Relaxed structures: P4/nmm BiOF(001) on P4/nmm WO3(001)

2 cells of BiOF(001) on 1 of WO3(001), with [1-10] along [100]; the film is strained by +0.5% and +0.5% in the plane and −0.4% along its normal. The learned potential PET-MAD placed the film on the substrate, for up to three pairs of terminations. DFT then relaxed up to 6 Å on each side of the interface, with the rest of the substrate held and the rest of the film rigid, and the same atoms of each slab alone.

The interface (12 Bi, 12 F, 48 O and 12 W atoms), relaxed in r2SCAN+rVV10:
84
Lattice="5.3025 0 0 0 5.3025 0 0 0 56" pbc="T T F"
O 0 2.65 7.112
W 0.006 2.653 8.796
O 1.351 1.299 9.071
O 3.949 1.298 9.073
O 1.346 4.006 9.061
O 3.942 3.998 9.061
W 2.656 0.001 9.487
O 5.3 2.655 11.119
O 2.653 5.3 11.205
W 0 2.651 12.874
O 1.326 1.326 13.13
O 3.977 1.326 13.13
O 1.326 3.977 13.13
O 3.977 3.977 13.13
W 2.651 0 13.387
O 0 2.651 15.041
O 2.651 0 15.14
W 0 2.651 16.794
O 1.326 1.326 17.051
O 3.977 1.326 17.051
O 1.326 3.977 17.051
O 3.977 3.977 17.051
W 2.651 0 17.307
O 0 2.651 18.961
O 2.651 0 19.06
W 0 2.651 20.715
O 1.326 1.326 20.971
O 3.977 1.326 20.971
O 1.326 3.977 20.971
O 3.977 3.977 20.971
W 2.651 0 21.228
O 0 2.651 22.882
O 2.651 0 22.981
W 0 2.651 24.635
O 1.326 1.326 24.891
O 3.977 1.326 24.891
O 1.326 3.977 24.891
O 3.977 3.977 24.891
W 2.651 0 25.176
O 5.301 2.647 26.833
O 2.652 0.001 26.921
W 0.005 2.653 28.558
O 3.986 1.351 28.941
O 1.31 3.948 28.926
O 1.285 1.339 28.977
O 4.006 3.951 28.978
W 2.658 0.002 29.218
O 2.646 5.295 30.91
F 4.291 1.632 32.226
F 1.002 3.645 32.221
Bi 1.238 1.397 33.137
Bi 4.054 3.883 33.138
O 2.647 2.64 34.418
O 2.647 5.291 34.398
O 5.298 5.291 34.418
O 5.298 2.64 34.492
Bi 3.907 1.249 35.718
Bi 1.385 4.03 35.719
F 1.462 1.174 36.586
F 3.834 4.106 36.587
F 3.973 1.31 38.456
F 1.322 3.961 38.456
Bi 1.323 1.313 39.308
Bi 3.975 3.965 39.308
O 2.649 2.638 40.598
O 5.3 2.638 40.598
O 2.649 5.289 40.598
O 5.3 5.289 40.598
Bi 3.977 1.315 41.888
Bi 1.326 3.966 41.888
F 1.319 1.308 42.741
F 3.97 3.959 42.741
F 3.928 1.201 44.596
F 1.277 3.853 44.596
Bi 1.356 1.393 45.474
Bi 4.008 4.044 45.474
O 0.006 0.008 46.751
O 2.663 0.014 46.761
O 0.011 2.665 46.761
O 2.658 2.659 46.751
Bi 4.038 1.463 48.058
Bi 1.387 4.115 48.058
F 1.201 1.088 48.885
F 3.852 3.739 48.885

The strained slab of P4/nmm BiOF(001) alone (12 Bi, 12 F and 12 O atoms), relaxed in r2SCAN+rVV10:
36
Lattice="5.3025 0 0 0 5.3025 0 0 0 30.24" pbc="T T F"
F 4.218 1.553 6.847
F 1.081 3.72 6.847
Bi 1.241 1.392 7.669
Bi 4.06 3.877 7.668
O 2.649 5.287 8.926
O 2.65 2.635 8.951
O 5.302 2.635 9.01
O 5.301 5.286 8.951
Bi 3.909 1.242 10.246
Bi 1.392 4.027 10.247
F 1.476 1.161 11.117
F 3.83 4.11 11.113
F 3.979 1.308 12.992
F 1.328 3.96 12.992
Bi 1.33 1.311 13.845
Bi 3.981 3.963 13.845
O 0.004 2.636 15.135
O 2.655 2.636 15.135
O 0.004 5.287 15.135
O 2.655 5.287 15.135
Bi 3.984 1.313 16.425
Bi 1.332 3.964 16.425
F 1.326 1.306 17.277
F 3.977 3.958 17.277
F 3.934 1.2 19.132
F 1.283 3.851 19.132
Bi 1.363 1.391 20.011
Bi 4.014 4.043 20.011
O 0.013 0.006 21.288
O 2.669 0.012 21.297
O 0.018 2.663 21.297
O 2.664 2.658 21.288
Bi 4.045 1.462 22.595
Bi 1.393 4.113 22.595
F 1.207 1.086 23.421
F 3.858 3.737 23.421
